Relaxed point defects in Ba2Bi2O5 (P21/c)

Each is one defect in a periodic cell, named by the atoms that it adds and removes. Nearby atoms may have rearranged, and its site needn't be the most stable one. Unless it was free, the lattice is the bulk crystal's, which may come from another functional.

One interstitial Fe atom (Ba12Bi12FeO30, atomic moments summing to 2.2 μB), loosely relaxed in r2SCAN:
55
Lattice="1.0892 7.5433 -6.0702 8.5047 0 -6.098 -6.3262 -7.5433 -6.0423" pbc="T T T"
Bi 3.311 -0.946 -13.798
Ba 5.212 3.228 -13.814
O 0.201 -3.137 -13.64
Ba -0.322 -0.547 -13.576
O 4.565 0.704 -13.61
Bi 1.53 -4.74 -13.542
O 4.424 -2.062 -12.404
O -2.892 -1.994 -12.363
O 2.083 -0.099 -12.131
O 9.547 7.479 -12.095
O -0.253 1.961 -11.963
Ba -2.824 0.59 -10.991
Bi 2.871 -2.846 -10.76
Ba 4.692 0.485 -10.825
Bi 2.966 4.569 -10.701
O 4.145 -4.476 -10.634
Ba -0.784 -3.221 -10.552
Bi 0.942 -6.592 -10.457
O -0.479 -0.641 -10.5
Bi 0.898 0.913 -10.501
Ba 6.605 4.368 -10.467
O 6.973 6.947 -10.479
O 4.33 3.018 -10.442
O 4.097 -1.844 -9.355
O -3.467 -1.731 -9.315
O 4.026 5.774 -9.247
O 1.595 -3.719 -9.057
O -0.821 -5.571 -8.896
O 6.75 1.627 -8.902
O -0.705 1.876 -8.914
O 1.732 3.843 -8.917
Ba -3.234 -4.322 -7.798
Ba -1.612 -0.378 -7.797
Bi 2.336 6.538 -7.829
O -3.824 -6.866 -7.65
Bi 2.348 -1.033 -7.742
Ba 4.152 3.125 -7.697
O -0.896 4.454 -7.545
Bi 0.405 -4.668 -7.399
O 3.656 0.619 -7.418
Bi 0.416 2.859 -7.414
Ba 5.999 -0.591 -7.32
O -0.844 -2.925 -7.22
O 3.596 -2.059 -6.25
O 0.945 0.071 -6.214
Fe 0.221 -1.753 -6.072
O -1.367 2.039 -5.852
O 6.209 2.013 -5.893
O -1.352 -0.754 -4.868
Ba 3.492 0.554 -4.727
Bi 1.806 4.712 -4.736
O 3.16 3.142 -4.589
Bi -0.213 0.979 -4.46
Ba -1.993 -3.261 -4.316
O 0.547 3.701 -3.101

One interstitial Fe atom (Ba12Bi12FeO30, charge +1, atomic moments summing to 3 μB), loosely relaxed in r2SCAN:
55
Lattice="1.0892 7.5433 -6.0702 8.5047 0 -6.098 -6.3262 -7.5433 -6.0423" pbc="T T T"
O 3.224 -0.058 -18.122
Bi 3.318 -0.966 -13.776
Ba 5.179 3.186 -13.805
O 0.205 -3.114 -13.673
Ba -0.311 -0.537 -13.619
O 4.589 0.661 -13.574
Bi 1.548 -4.697 -13.548
O 4.398 -2.122 -12.375
O -2.881 -1.98 -12.387
O 2.072 -0.148 -12.118
O -0.271 1.938 -11.962
Ba -2.813 0.591 -11.031
Bi 2.831 -2.864 -10.765
Ba 4.723 0.493 -10.821
Bi 2.908 4.481 -10.687
Ba -0.789 -3.218 -10.595
Bi 0.96 -6.601 -10.479
O 4.092 -4.493 -10.542
O -0.474 -0.649 -10.474
Bi 0.881 0.912 -10.523
Ba 6.595 4.386 -10.503
O 6.966 6.963 -10.476
O 4.355 3.006 -10.414
O 4.013 -1.784 -9.371
O -3.453 -1.771 -9.313
O 3.966 5.751 -9.312
O 1.572 -3.593 -8.955
O -0.844 -5.495 -8.888
O 6.795 1.636 -8.898
O -0.694 1.871 -8.926
O 1.738 3.873 -8.881
Ba -3.236 -4.329 -7.851
Bi 2.35 6.515 -7.876
Bi 2.442 -1.002 -7.793
Ba -1.586 -0.411 -7.846
O -3.818 -6.88 -7.712
Ba 4.168 3.133 -7.696
O 3.734 0.611 -7.557
O -0.94 4.436 -7.539
Bi 0.378 -4.646 -7.403
Ba 6.089 -0.578 -7.355
Bi 0.389 2.857 -7.409
O -0.822 -2.895 -7.096
O 3.499 -2.071 -6.298
O 1.079 -0.017 -6.114
Fe 0.112 -1.651 -5.877
O -1.341 2.011 -5.855
O 6.237 2.02 -5.913
Ba 3.487 0.554 -4.751
Bi 1.818 4.725 -4.773
O -1.305 -0.735 -4.724
O 3.158 3.141 -4.652
Bi -0.177 1.067 -4.394
Ba -2.053 -3.27 -4.308
O 0.515 3.629 -3.19

One interstitial Fe atom (Ba12Bi12FeO30, charge +3, atomic moments summing to 4.7 μB), loosely relaxed in r2SCAN:
55
Lattice="1.0892 7.5433 -6.0702 8.5047 0 -6.098 -6.3262 -7.5433 -6.0423" pbc="T T T"
O 3.239 -0.059 -18.143
Bi 3.361 -0.977 -13.778
Ba 5.16 3.137 -13.762
O 0.171 -3.092 -13.673
Ba -0.297 -0.508 -13.646
O 4.696 0.589 -13.591
Bi 1.511 -4.648 -13.479
O 4.379 -2.164 -12.345
O 2.099 -0.036 -12.227
O -0.253 1.989 -11.98
Ba -2.793 0.61 -11.079
Ba 4.799 0.456 -10.863
Ba -0.813 -3.208 -10.677
Bi 2.798 -2.865 -10.745
Bi 2.981 4.509 -10.662
O -0.444 -0.636 -10.56
Bi 0.916 0.927 -10.572
Bi 1 -6.614 -10.516
O 3.976 -4.541 -10.485
O 4.308 2.978 -10.539
Ba 6.596 4.432 -10.515
O 6.969 6.998 -10.468
O 4.013 -1.801 -9.365
O -3.387 -1.865 -9.343
O 3.995 5.756 -9.316
O 1.728 3.801 -8.974
O -0.869 -5.317 -8.851
O 1.526 -3.448 -8.876
O 6.809 1.68 -8.879
O -0.701 1.849 -8.932
Ba -1.52 -0.458 -8.022
Ba -3.258 -4.338 -7.904
Bi 2.44 -1.034 -7.865
Bi 2.348 6.536 -7.878
O -3.826 -6.87 -7.736
Ba 4.144 3.079 -7.712
O 3.762 0.547 -7.506
O -0.957 4.398 -7.501
Bi 0.39 -4.607 -7.385
Ba 6.134 -0.598 -7.445
Bi 0.386 2.835 -7.424
O -0.728 -2.774 -6.787
O 3.429 5.553 -6.359
O 3.337 -2.149 -6.284
O 1.013 -0.155 -6.132
O 6.276 2.026 -5.945
O -1.307 1.999 -5.782
Fe -0.067 -1.498 -5.606
Ba 3.5 0.543 -4.799
O 3.126 3.101 -4.783
Bi 1.856 4.741 -4.849
O -1.222 -0.787 -4.378
Ba -2.168 -3.376 -4.282
Bi -0.107 1.318 -4.226
O 0.45 3.445 -3.324

One interstitial Co atom (Ba12Bi12CoO30, charge +3, atomic moments summing to 3.8 μB), loosely relaxed in r2SCAN:
55
Lattice="1.0892 7.5433 -6.0702 8.5047 0 -6.098 -6.3262 -7.5433 -6.0423" pbc="T T T"
O 3.231 -0.057 -18.114
Bi 3.354 -0.973 -13.775
Ba 5.186 3.115 -13.761
O 0.155 -3.098 -13.651
Ba -0.293 -0.506 -13.644
O 4.715 0.569 -13.579
Bi 1.494 -4.655 -13.448
O 4.346 -2.181 -12.343
O 2.089 0.004 -12.257
O -0.276 1.976 -11.973
Ba -2.797 0.604 -11.099
Ba 4.794 0.462 -10.859
Ba -0.834 -3.216 -10.693
Bi 2.777 -2.876 -10.735
Bi 2.994 4.477 -10.738
O -0.442 -0.654 -10.577
Bi 0.904 0.921 -10.569
Bi 1.021 -6.606 -10.493
O 3.964 -4.546 -10.479
O 4.355 2.967 -10.507
Ba 6.59 4.444 -10.506
O 6.99 7.005 -10.411
O -3.389 -1.864 -9.362
O 3.993 -1.792 -9.368
O 3.963 5.744 -9.347
O 1.702 3.817 -9.031
O 6.818 1.668 -8.86
O -0.707 1.829 -8.935
O -0.896 -5.274 -8.84
O 1.541 -3.438 -8.839
Ba -1.517 -0.5 -8.029
Ba -3.289 -4.337 -7.912
Bi 2.353 6.513 -7.939
O -3.831 -6.883 -7.775
Bi 2.478 -1.056 -7.848
Ba 4.125 3.082 -7.743
O 3.767 0.557 -7.516
Bi 0.402 2.842 -7.458
O -0.94 4.402 -7.544
Bi 0.365 -4.59 -7.364
Ba 6.138 -0.602 -7.411
O -0.749 -2.765 -6.748
O 3.406 5.545 -6.386
O 3.453 -2.13 -6.3
O 1.105 -0.236 -5.968
O 6.273 2.016 -5.928
O -1.256 2.043 -5.779
Co -0.103 -1.444 -5.615
Bi 1.846 4.757 -4.867
Ba 3.533 0.558 -4.781
O 3.099 3.103 -4.793
O -1.256 -0.763 -4.443
Ba -2.164 -3.376 -4.297
Bi -0.088 1.368 -4.199
O 0.445 3.44 -3.313

One interstitial Co atom (Ba12Bi12CoO30, charge +1, atomic moments summing to 2 μB), loosely relaxed in r2SCAN:
55
Lattice="1.0892 7.5433 -6.0702 8.5047 0 -6.098 -6.3262 -7.5433 -6.0423" pbc="T T T"
Bi 3.332 -0.95 -13.787
Ba 5.186 3.204 -13.817
O 0.19 -3.139 -13.683
Bi 1.531 -4.726 -13.556
Ba -0.314 -0.558 -13.586
O 4.617 0.672 -13.586
O 4.399 -2.093 -12.372
O -2.896 -1.986 -12.383
O 2.074 -0.087 -12.147
O 9.56 7.496 -12.11
O -0.249 1.954 -11.945
Ba -2.809 0.594 -10.991
Bi 2.824 -2.852 -10.758
Ba 4.702 0.486 -10.819
Bi 2.982 4.566 -10.697
O 4.098 -4.477 -10.571
Ba -0.788 -3.225 -10.571
Bi 0.961 -6.605 -10.48
O -0.462 -0.653 -10.494
Bi 0.895 0.912 -10.511
O 4.326 3.022 -10.466
Ba 6.632 4.367 -10.489
O 6.99 6.94 -10.504
O 3.987 -1.777 -9.355
O -3.45 -1.744 -9.308
O 3.987 5.788 -9.292
O 1.567 -3.667 -9.003
O 1.718 3.846 -8.999
O -0.811 -5.557 -8.874
O 6.774 1.623 -8.917
O -0.702 1.869 -8.923
Ba -3.249 -4.319 -7.813
Ba -1.56 -0.403 -7.815
Bi 2.33 6.564 -7.828
O -3.811 -6.866 -7.664
Bi 2.364 -0.988 -7.71
Ba 4.147 3.137 -7.702
O -0.917 4.461 -7.575
O 3.681 0.629 -7.502
Bi 0.393 -4.676 -7.402
Bi 0.407 2.881 -7.443
Ba 6.029 -0.568 -7.344
O -0.843 -2.951 -7.159
O 3.518 -2.059 -6.269
O 1.1 -0.081 -6.033
Co 0.068 -1.8 -5.901
O -1.283 2.046 -5.888
O 6.217 2.013 -5.899
O -1.326 -0.726 -4.85
Ba 3.521 0.578 -4.716
Bi 1.813 4.721 -4.743
O 3.162 3.149 -4.609
Bi -0.166 1.008 -4.444
Ba -2.051 -3.263 -4.318
O 0.541 3.679 -3.133

One interstitial Co atom (Ba12Bi12CoO30, charge -1), loosely relaxed in r2SCAN:
55
Lattice="1.0892 7.5433 -6.0702 8.5047 0 -6.098 -6.3262 -7.5433 -6.0423" pbc="T T T"
Bi 3.481 -0.923 -13.783
Ba 5.131 3.195 -13.802
O 4.872 0.608 -13.701
Bi 1.37 -4.62 -13.539
Ba -0.2 -0.538 -13.477
O -2.851 -2.021 -12.285
O 4.526 -2.009 -12.289
O 2.251 0.159 -12.207
Co 2.878 -5.431 -11.766
O -0.143 1.997 -11.82
Bi 2.747 -2.848 -10.786
Bi 2.816 4.674 -10.761
O 7.098 6.858 -10.786
Ba 4.703 0.516 -10.723
O 4.097 -4.542 -10.634
O -0.197 -0.762 -10.645
O 4.141 3.07 -10.629
Ba -2.553 0.402 -10.549
Bi 1.034 0.91 -10.459
Ba 6.515 4.34 -10.522
Bi 0.909 -6.487 -10.42
Ba -0.923 -3.25 -10.405
O -3.441 -1.853 -9.279
O 3.899 5.783 -9.335
O 4.062 -1.842 -9.213
O 8.986 3.743 -9.224
O 1.577 3.739 -9.117
O 1.586 -3.703 -9.002
O 6.654 1.662 -8.97
O -0.803 -5.7 -8.845
O -0.665 1.663 -8.845
Bi 2.412 -0.991 -7.766
O 6.312 4.484 -7.796
Ba -3.393 -4.354 -7.744
Ba 4.04 3.183 -7.749
Bi 2.425 6.66 -7.682
O -3.585 -6.929 -7.587
O 3.717 0.617 -7.619
O -0.989 4.374 -7.579
O -1.035 -3.125 -7.49
Bi 0.33 -4.679 -7.38
Ba 6.085 -0.571 -7.41
Bi 0.372 2.817 -7.414
Ba -1.28 -0.596 -7.268
O 3.415 -2.062 -6.249
O 1.125 0.031 -6.058
O -6.067 -7.322 -5.96
O -1.229 1.987 -5.815
O 5.962 2.017 -5.83
Ba 3.587 0.536 -4.758
Bi 1.737 4.686 -4.706
O 3.023 3.068 -4.591
O -1.41 -0.724 -4.529
Ba -2.033 -3.229 -4.333
Bi -0.135 0.925 -4.346

One interstitial Co atom (Ba12Bi12CoO30, atomic moments summing to 1.2 μB), loosely relaxed in r2SCAN:
55
Lattice="1.0892 7.5433 -6.0702 8.5047 0 -6.098 -6.3262 -7.5433 -6.0423" pbc="T T T"
O 3.225 -0.06 -18.125
Bi 3.318 -0.939 -13.79
Ba 5.189 3.225 -13.812
O 0.193 -3.142 -13.67
Bi 1.526 -4.738 -13.558
Ba -0.32 -0.536 -13.573
O 4.566 0.711 -13.591
O 4.423 -2.074 -12.402
O -2.896 -1.992 -12.357
O 2.09 -0.132 -12.092
O -0.226 1.97 -11.94
Ba -2.817 0.592 -10.966
Bi 2.866 -2.849 -10.776
Ba 4.692 0.5 -10.818
Bi 2.967 4.617 -10.694
O 4.153 -4.467 -10.599
Bi 0.936 -6.589 -10.456
Ba -0.794 -3.221 -10.53
O -0.468 -0.639 -10.486
Bi 0.902 0.916 -10.496
O 4.324 3.03 -10.454
Ba 6.621 4.352 -10.482
O 6.988 6.93 -10.491
O 4.05 -1.802 -9.364
O -3.481 -1.712 -9.315
O 4.039 5.857 -9.225
O 1.599 -3.717 -9.069
O -0.827 -5.59 -8.905
O 6.778 1.604 -8.919
O -0.694 1.88 -8.907
O 1.697 3.852 -8.94
Ba -3.235 -4.314 -7.811
Ba -1.591 -0.376 -7.773
Bi 2.357 6.568 -7.822
Bi 2.364 -1.02 -7.723
Ba 4.147 3.154 -7.711
O -3.821 -6.837 -7.601
O 3.658 0.639 -7.498
O -0.92 4.453 -7.514
Bi 0.424 -4.669 -7.414
Bi 0.415 2.875 -7.413
O -0.883 -2.957 -7.311
Ba 6.021 -0.571 -7.322
O 3.57 -2.013 -6.255
Co 0.105 -1.888 -6.11
O 1.034 -0.094 -6.128
O -1.331 1.998 -5.873
O 6.194 2.008 -5.897
O -1.36 -0.772 -4.883
Ba 3.535 0.582 -4.728
Bi 1.801 4.729 -4.738
O 3.149 3.155 -4.591
Bi -0.187 0.924 -4.479
Ba -1.996 -3.262 -4.305
O 0.547 3.716 -3.093

One interstitial Co atom (Ba12Bi12CoO30, charge +2, atomic moments summing to 2.9 μB), loosely relaxed in r2SCAN:
55
Lattice="1.0892 7.5433 -6.0702 8.5047 0 -6.098 -6.3262 -7.5433 -6.0423" pbc="T T T"
O 3.219 -0.039 -18.129
Bi 3.323 -0.978 -13.778
Ba 5.171 3.162 -13.806
O 0.185 -3.102 -13.7
Ba -0.3 -0.52 -13.624
O 4.622 0.624 -13.566
Bi 1.537 -4.661 -13.531
O 4.384 -2.146 -12.363
O 2.082 -0.134 -12.147
O -0.251 1.958 -11.949
Ba -2.805 0.6 -11.053
Bi 2.821 -2.875 -10.765
Ba 4.742 0.47 -10.837
Bi 2.952 4.514 -10.698
Ba -0.782 -3.216 -10.612
Bi 0.983 -6.605 -10.504
O 4.057 -4.511 -10.503
O -0.477 -0.653 -10.516
Bi 0.895 0.896 -10.526
O 4.321 3.01 -10.47
Ba 6.608 4.39 -10.521
O 6.974 6.97 -10.477
O 3.993 -1.778 -9.367
O -3.428 -1.787 -9.326
O 3.934 5.787 -9.332
O 1.698 3.832 -8.993
O 1.557 -3.519 -8.91
O 6.807 1.651 -8.898
O -0.692 1.848 -8.928
O -0.86 -5.409 -8.845
Ba -3.237 -4.33 -7.872
Ba -1.576 -0.437 -7.92
Bi 2.344 6.54 -7.878
Bi 2.442 -1.02 -7.817
O -3.812 -6.878 -7.71
Ba 4.156 3.126 -7.709
O 3.751 0.581 -7.533
O -0.943 4.423 -7.522
Bi 0.385 -4.62 -7.381
Ba 6.109 -0.581 -7.397
Bi 0.392 2.852 -7.424
O -0.797 -2.854 -6.993
O 3.421 5.548 -6.361
O 3.423 -2.135 -6.301
O 1.126 -0.129 -6.024
O -1.297 1.988 -5.85
O 6.253 2.033 -5.93
Co 0 -1.574 -5.768
Ba 3.511 0.571 -4.774
Bi 1.836 4.734 -4.794
O 3.161 3.138 -4.689
O -1.249 -0.746 -4.572
Ba -2.088 -3.324 -4.303
Bi -0.146 1.15 -4.323
O 0.503 3.571 -3.236

One interstitial Co atom (Ba12Bi12CoO30, charge +4, atomic moments summing to 4.7 μB), loosely relaxed in r2SCAN:
55
Lattice="1.0892 7.5433 -6.0702 8.5047 0 -6.098 -6.3262 -7.5433 -6.0423" pbc="T T T"
O 3.242 -0.047 -18.139
Bi 3.413 -0.911 -13.826
Ba 5.143 3.112 -13.779
O 0.115 -3.119 -13.629
Ba -0.336 -0.541 -13.639
O 4.84 0.561 -13.612
Bi 1.471 -4.652 -13.407
O 2.027 0.445 -12.604
O 4.324 -2.055 -12.298
O -0.301 2.049 -11.942
Ba -2.791 0.609 -11.076
Ba 4.898 0.455 -10.88
Ba -0.84 -3.258 -10.671
Bi 2.768 -2.886 -10.714
O -0.377 -0.673 -10.687
Bi 2.984 4.487 -10.7
O 3.988 -4.53 -10.553
Bi 0.912 0.953 -10.604
O 4.326 2.955 -10.584
Bi 1.001 -6.635 -10.502
Ba 6.59 4.428 -10.472
O 6.975 6.972 -10.477
O -3.4 -1.873 -9.338
O 3.978 -1.791 -9.335
O 3.956 5.723 -9.316
O 1.696 3.678 -9.11
O -0.677 1.783 -8.955
O 1.583 -3.595 -8.893
O 6.838 1.684 -8.868
O -0.917 -5.345 -8.823
Ba -1.442 -0.556 -8.105
Ba -3.298 -4.338 -7.866
Bi 2.432 -1.059 -7.875
Bi 2.326 6.529 -7.874
O -3.863 -6.876 -7.761
Ba 4.106 3.048 -7.726
O 3.743 0.507 -7.482
O -0.967 4.372 -7.546
Ba 6.14 -0.611 -7.425
Bi 0.357 2.803 -7.433
Bi 0.385 -4.765 -7.341
O -0.649 -2.669 -6.622
O 3.404 5.533 -6.354
O 3.281 -2.169 -6.254
O 0.993 -0.118 -6.098
O 6.246 1.994 -5.928
O -1.184 2.061 -5.749
Co -0.091 -1.373 -5.547
Bi 1.843 4.752 -4.854
Ba 3.522 0.543 -4.768
O 3.067 3.078 -4.783
Ba -2.165 -3.363 -4.276
O -1.131 -0.791 -4.248
Bi -0.003 1.427 -4.136
O 0.457 3.47 -3.266
